Relaxed structures from a DFT study of CF2 adsorbed on bare Cu2O(111)

They can include metastable forms and reference structures, such as a clean host or a free molecule. Learned potentials proposed many of the starting structures, and made any amorphous part.

A slab (1 C, 64 Cu, 2 F and 32 O atoms), relaxed in r2SCAN+rVV10 with the first 48 atoms held:
99
Lattice="11.9648 0 0 -5.9824 10.3618 0 0 0 26" pbc="T T F"
O 3.5 1.739 5
O 9.482 1.739 5
O 0.509 6.92 5
O 6.491 6.92 5
Cu -1.04 2.603 5.627
Cu 4.942 2.603 5.627
Cu -4.031 7.784 5.627
Cu 1.951 7.784 5.627
Cu 3.378 0.077 5.687
Cu 9.361 0.077 5.687
Cu 2.124 2.662 5.716
Cu 8.107 2.662 5.716
Cu 0.387 5.258 5.687
Cu 6.369 5.258 5.687
Cu -0.867 7.843 5.716
Cu 5.116 7.843 5.716
O 0.505 3.472 6.111
O 6.487 3.472 6.111
O -2.486 8.653 6.111
O 3.496 8.653 6.111
Cu -2.011 4.684 6.224
Cu 3.971 4.684 6.224
Cu -5.002 9.865 6.224
Cu 0.98 9.865 6.224
O -0.15 0.395 7.472
O 5.833 0.395 7.472
O -3.141 5.576 7.472
O 2.841 5.576 7.472
Cu 0.05 3.676 7.914
Cu 6.032 3.676 7.914
Cu -2.941 8.857 7.914
Cu 3.041 8.857 7.914
Cu 1.334 1.229 8.211
Cu 4.325 1.218 8.158
Cu 7.316 1.229 8.211
Cu 10.307 1.218 8.158
Cu -1.658 6.41 8.211
Cu 1.334 6.399 8.158
Cu 4.325 6.41 8.211
Cu 7.316 6.399 8.158
Cu 2.772 3.872 8.253
Cu 8.754 3.872 8.253
Cu -0.219 9.053 8.253
Cu 5.763 9.053 8.253
O 2.842 2.11 8.836
O 8.824 2.11 8.836
O -0.149 7.291 8.836
O 5.833 7.291 8.836
O -0.108 3.716 9.747
O 5.694 3.968 9.72
O -3.252 9.001 9.748
O 2.654 8.982 9.723
Cu 7.298 4.693 10.325
Cu -3.146 7.255 10.348
Cu -1.724 9.932 10.275
Cu 5.717 2.252 10.419
Cu -1.612 4.561 10.382
Cu 1.297 4.751 10.379
Cu -4.755 9.836 10.437
Cu 1.225 9.949 10.396
Cu -0.237 2.028 10.491
Cu 4.201 4.767 10.485
Cu 2.685 7.316 10.545
Cu 4.126 9.84 10.454
Cu 2.878 1.895 10.671
Cu 8.786 2.189 10.67
Cu -0.235 7.256 10.677
Cu 5.613 7.357 10.657
O -3.08 5.495 10.931
O 5.723 0.507 10.988
O 11.652 0.284 11.094
O 2.724 5.597 11.254
Cu -0.286 5.216 12.32
O 3.026 1.607 12.492
O 8.779 2.371 12.499
Cu 7.957 5.873 12.536
O -0.339 7.107 12.521
O 5.387 7.468 12.485
Cu -0.702 9.912 12.568
Cu -1.441 3.012 12.75
Cu 0.061 0.644 12.835
Cu 8.566 0.566 12.8
Cu 4.366 2.863 12.753
Cu 7.211 3.323 12.774
Cu 2.149 4.643 12.757
Cu 3.846 8.406 12.817
Cu 5.562 5.674 12.861
Cu 1.054 8.25 12.866
Cu -1.927 7.858 13.024
Cu 7.039 8.062 13.016
Cu -3.104 10.204 12.987
O 5.641 3.969 13.394
O 2.402 9.266 13.454
Cu 1.817 2.564 13.621
O -3.39 8.595 13.757
O -0.395 4.079 13.984
C 0.867 4.062 14.2
F 0.753 1.125 14.454
F 1.174 4.669 15.362

A slab (64 Cu and 32 O atoms), relaxed in r2SCAN+rVV10 with the first 48 atoms held:
96
Lattice="11.9648 0 0 -5.9824 10.3618 0 0 0 26" pbc="T T F"
O 3.5 1.739 5
O 9.482 1.739 5
O 0.509 6.92 5
O 6.491 6.92 5
Cu -1.04 2.603 5.627
Cu 4.942 2.603 5.627
Cu -4.031 7.784 5.627
Cu 1.951 7.784 5.627
Cu 3.378 0.077 5.687
Cu 9.361 0.077 5.687
Cu 2.124 2.662 5.716
Cu 8.107 2.662 5.716
Cu 0.387 5.258 5.687
Cu 6.369 5.258 5.687
Cu -0.867 7.843 5.716
Cu 5.116 7.843 5.716
O 0.505 3.472 6.111
O 6.487 3.472 6.111
O -2.486 8.653 6.111
O 3.496 8.653 6.111
Cu -2.011 4.684 6.224
Cu 3.971 4.684 6.224
Cu -5.002 9.865 6.224
Cu 0.98 9.865 6.224
O -0.15 0.395 7.472
O 5.833 0.395 7.472
O -3.141 5.576 7.472
O 2.841 5.576 7.472
Cu 0.05 3.676 7.914
Cu 6.032 3.676 7.914
Cu -2.941 8.857 7.914
Cu 3.041 8.857 7.914
Cu 1.334 1.229 8.211
Cu 4.325 1.218 8.158
Cu 7.316 1.229 8.211
Cu 10.307 1.218 8.158
Cu -1.658 6.41 8.211
Cu 1.334 6.399 8.158
Cu 4.325 6.41 8.211
Cu 7.316 6.399 8.158
Cu 2.772 3.872 8.253
Cu 8.754 3.872 8.253
Cu -0.219 9.053 8.253
Cu 5.763 9.053 8.253
O 2.842 2.11 8.836
O 8.824 2.11 8.836
O -0.149 7.291 8.836
O 5.833 7.291 8.836
O 5.709 3.975 9.725
O -3.245 8.948 9.744
O 2.638 9.133 9.705
O -0.178 3.653 9.756
Cu -0.155 1.858 10.259
Cu 1.27 4.654 10.347
Cu 7.313 4.718 10.294
Cu -1.784 9.953 10.295
Cu 5.673 2.271 10.426
Cu 4.213 4.835 10.38
Cu -3.143 7.212 10.39
Cu 2.671 7.419 10.401
Cu 1.178 10.063 10.368
Cu -1.654 4.516 10.456
Cu -4.719 9.77 10.507
Cu 4.171 9.856 10.453
Cu 2.847 1.939 10.673
Cu 8.531 2.194 10.657
Cu -0.214 6.99 10.665
Cu 5.638 7.378 10.666
O 5.638 0.54 11.021
O -3.107 5.476 11.04
O 2.689 5.678 10.994
O 11.699 0.197 11.184
Cu -0.502 9.66 12.438
O 2.963 1.746 12.517
O 8.217 2.331 12.486
O -0.213 6.619 12.504
O 5.449 7.541 12.503
Cu -0.466 1.354 12.611
Cu 7.765 5.65 12.578
Cu 2.512 4.832 12.665
Cu 3.816 8.358 12.745
Cu 8.246 0.486 12.763
Cu 1.08 7.904 12.847
Cu 7.203 8.038 12.821
Cu -2.988 10.273 12.824
Cu 9.87 3.063 12.868
Cu -0.104 4.798 12.868
Cu -1.721 7.63 12.898
Cu 1.447 2.693 13.013
Cu 4.151 3.044 13.023
Cu 6.789 3.369 12.987
Cu 5.399 5.792 13.052
O 2.298 9.133 13.339
O -3.156 8.577 13.438
O -0.322 3.066 13.512
O 5.355 4.149 13.766

A slab (64 Cu and 32 O atoms), relaxed in r2SCAN+rVV10 with the first 48 atoms held:
96
Lattice="11.9648 0 0 -5.9824 10.3618 0 0 0 26" pbc="T T F"
O 3.5 1.739 5
O 9.482 1.739 5
O 0.509 6.92 5
O 6.491 6.92 5
Cu -1.04 2.603 5.627
Cu 4.942 2.603 5.627
Cu -4.031 7.784 5.627
Cu 1.951 7.784 5.627
Cu 3.378 0.077 5.687
Cu 9.361 0.077 5.687
Cu 2.124 2.662 5.716
Cu 8.107 2.662 5.716
Cu 0.387 5.258 5.687
Cu 6.369 5.258 5.687
Cu -0.867 7.843 5.716
Cu 5.116 7.843 5.716
O 0.505 3.472 6.111
O 6.487 3.472 6.111
O -2.486 8.653 6.111
O 3.496 8.653 6.111
Cu -2.011 4.684 6.224
Cu 3.971 4.684 6.224
Cu -5.002 9.865 6.224
Cu 0.98 9.865 6.224
O -0.15 0.395 7.472
O 5.833 0.395 7.472
O -3.141 5.576 7.472
O 2.841 5.576 7.472
Cu 0.05 3.676 7.914
Cu 6.032 3.676 7.914
Cu -2.941 8.857 7.914
Cu 3.041 8.857 7.914
Cu 1.334 1.229 8.211
Cu 4.325 1.218 8.158
Cu 7.316 1.229 8.211
Cu 10.307 1.218 8.158
Cu -1.658 6.41 8.211
Cu 1.334 6.399 8.158
Cu 4.325 6.41 8.211
Cu 7.316 6.399 8.158
Cu 2.772 3.872 8.253
Cu 8.754 3.872 8.253
Cu -0.219 9.053 8.253
Cu 5.763 9.053 8.253
O 2.842 2.11 8.836
O 8.824 2.11 8.836
O -0.149 7.291 8.836
O 5.833 7.291 8.836
O -0.315 3.66 9.73
O 5.789 3.971 9.735
O 2.763 8.977 9.747
O -3.19 9.058 9.74
Cu -0.303 1.862 10.235
Cu 7.325 4.866 10.262
Cu 1.285 9.941 10.304
Cu 5.852 2.257 10.432
Cu 1.176 4.542 10.389
Cu 4.224 4.752 10.352
Cu 2.707 7.239 10.376
Cu -1.706 9.998 10.355
Cu -1.741 4.57 10.493
Cu -3.164 7.348 10.474
Cu -4.689 9.846 10.49
Cu 4.253 9.782 10.512
Cu 8.779 1.822 10.661
Cu 3.052 2.197 10.672
Cu -0.277 7.015 10.658
Cu 5.803 7.402 10.67
O 5.802 0.506 10.985
O 2.636 5.497 10.98
O -3.137 5.607 11.122
O 11.739 0.23 11.233
Cu -0.036 9.666 12.446
O 8.703 1.514 12.491
O 3.33 2.322 12.512
O -0.421 6.667 12.483
O 5.751 7.533 12.514
Cu -0.084 1.488 12.581
Cu 8.032 4.839 12.626
Cu 3.181 0.471 12.747
Cu 9.973 2.983 12.706
Cu 3.362 5.452 12.736
Cu -4.545 8.314 12.728
Cu -0.273 4.857 12.819
Cu -1.725 7.951 12.79
Cu 7.305 2.611 12.892
Cu 1.689 3.087 12.917
Cu 4.816 3.351 12.896
Cu 2.442 10.106 12.93
Cu 5.807 5.756 12.975
Cu 1.066 7.596 13.029
Cu 4.017 7.906 12.97
O -3.014 9.113 13.268
O -0.121 3.149 13.459
O 6.398 4.096 13.536
O 2.475 8.465 13.703
